Relaxed surfaces of NaTaO2 (P63/mmc)

Miller indices refer to the conventional cell with roughly a = 2.9 Å, c = 23.2 Å. A slab's termination, or an adsorbate's site, needn't be the most stable one. Unless it was free, the lattice is the bulk crystal's, which may come from another functional.

A (0001) slab (8 Na, 16 O and 8 Ta atoms), relaxed in r2SCAN:
32
Lattice="2.9396 0 0 0 5.0916 0 0 0 38.108" pbc="T T F"
Na 0 0.016 7.604
O 0 1.678 9.121
O 1.47 4.261 9.081
Ta 1.47 0.856 10.381
Ta 0 3.387 10.351
O 0 1.702 11.687
O 1.47 4.236 11.671
Na 0 5.086 13.247
Na 1.47 2.548 13.252
O 1.47 0.847 14.831
O 0 3.393 14.832
Ta 0 1.696 16.143
Ta 1.47 4.242 16.144
O 1.47 0.847 17.456
O 0 3.393 17.457
Na 1.47 2.544 19.054
Na 0 5.09 19.054
O 1.47 0.847 20.651
O 0 3.393 20.652
Ta 0 1.696 21.964
Ta 1.47 4.241 21.965
O 1.47 0.848 23.276
O 0 3.393 23.277
Na 0 0.002 24.856
Na 1.47 2.54 24.861
O 0 1.69 26.437
O 1.47 4.248 26.421
Ta 0 3.402 27.727
Ta 1.47 0.841 27.757
O 0 1.715 29.027
O 1.47 4.224 28.986
Na 1.47 2.562 30.504

A (0001) slab (4 Na, 8 O and 4 Ta atoms), relaxed in r2SCAN with the first 10 atoms held:
16
Lattice="2.9396 0 0 -1.4698 2.5458 0 0 0 36.5101" pbc="T T F"
Na 0 0 11.654
O 0 1.697 13.231
Ta 1.47 0.849 14.545
O 0 1.697 15.858
Na 0 0 17.456
O 0 1.697 19.054
Ta 1.47 0.849 20.368
O 0 1.697 21.682
Na 0 0 23.258
O 1.47 0.849 24.834
O 1.47 0.849 7.619
Ta 0 1.697 8.761
O 1.47 0.849 10.088
Ta 0 1.697 26.149
O 1.47 0.849 27.466
Na 0 0 29.06

A (10-10) slab (20 Na, 40 O and 20 Ta atoms), relaxed in r2SCAN:
80
Lattice="2.9396 0 0 0 23.208 0 0 0 28.4776" pbc="T T F"
Ta 1.47 2.736 7.529
Ta 1.47 8.868 7.529
O 0 4.071 8.209
O 0 7.533 8.209
O 0 1.444 8.29
O 0 10.16 8.29
Na 1.47 5.802 8.695
Na 1.47 11.827 9
Na 1.47 22.985 9
Na 1.47 17.406 9.266
Ta 0 2.823 9.99
Ta 0 8.781 9.99
O 0 13.251 10.068
O 0 15.82 10.099
O 0 18.992 10.099
O 0 21.561 10.068
O 1.47 1.547 10.842
O 1.47 4.151 10.78
O 1.47 7.453 10.78
O 1.47 10.057 10.842
Ta 1.47 14.527 10.864
Ta 1.47 20.285 10.864
Na 0 5.802 11.54
Na 0 11.64 11.661
Na 0 23.172 11.661
Na 0 17.406 11.756
Ta 1.47 2.877 12.522
Ta 1.47 8.727 12.522
O 1.47 13.219 12.552
O 1.47 15.801 12.581
O 1.47 19.011 12.581
O 1.47 21.593 12.552
O 0 4.201 13.338
O 0 7.403 13.338
O 0 1.57 13.373
O 0 10.034 13.373
Ta 0 14.503 13.418
Ta 0 20.309 13.418
Na 1.47 0 14.239
Na 1.47 5.802 14.169
Na 1.47 11.604 14.239
Na 1.47 17.406 14.308
Ta 0 2.899 15.06
Ta 0 8.705 15.06
O 0 13.174 15.105
O 0 15.805 15.14
O 0 19.007 15.14
O 0 21.638 15.105
O 1.47 1.615 15.925
O 1.47 4.197 15.896
O 1.47 7.407 15.896
O 1.47 9.989 15.925
Ta 1.47 14.481 15.956
Ta 1.47 20.331 15.956
Na 0 5.802 16.722
Na 0 0.036 16.817
Na 0 11.568 16.817
Na 0 17.406 16.937
Ta 1.47 2.923 17.614
Ta 1.47 8.681 17.614
O 1.47 13.151 17.635
O 1.47 21.661 17.635
O 1.47 15.755 17.697
O 1.47 19.057 17.697
O 0 1.647 18.41
O 0 4.216 18.378
O 0 7.388 18.378
O 0 9.957 18.41
Ta 0 14.427 18.487
Ta 0 20.385 18.487
Na 1.47 5.802 19.211
Na 1.47 0.223 19.478
Na 1.47 11.381 19.478
Na 1.47 17.406 19.782
O 0 13.048 20.188
O 0 21.764 20.188
O 0 15.675 20.269
O 0 19.137 20.269
Ta 1.47 14.34 20.949
Ta 1.47 20.472 20.949
